Relaxed crystal structures

Mn6FeCo5 (Immm), relaxed in r2SCAN:
{"group": "Immm", "cell": {"a": 4.058, "b": 5.761, "c": 12.16}, "sites": [["Mn", "4g", 0, 0.2597, 0], ["Mn", "8l", 0, 0.2452, 0.33], ["Fe", "2b", 0, 0.5, 0.5], ["Co", "2c", 0.5, 0.5, 0], ["Co", "4i", 0, 0, 0.1642], ["Co", "4j", 0.5, 0, 0.3329]]}
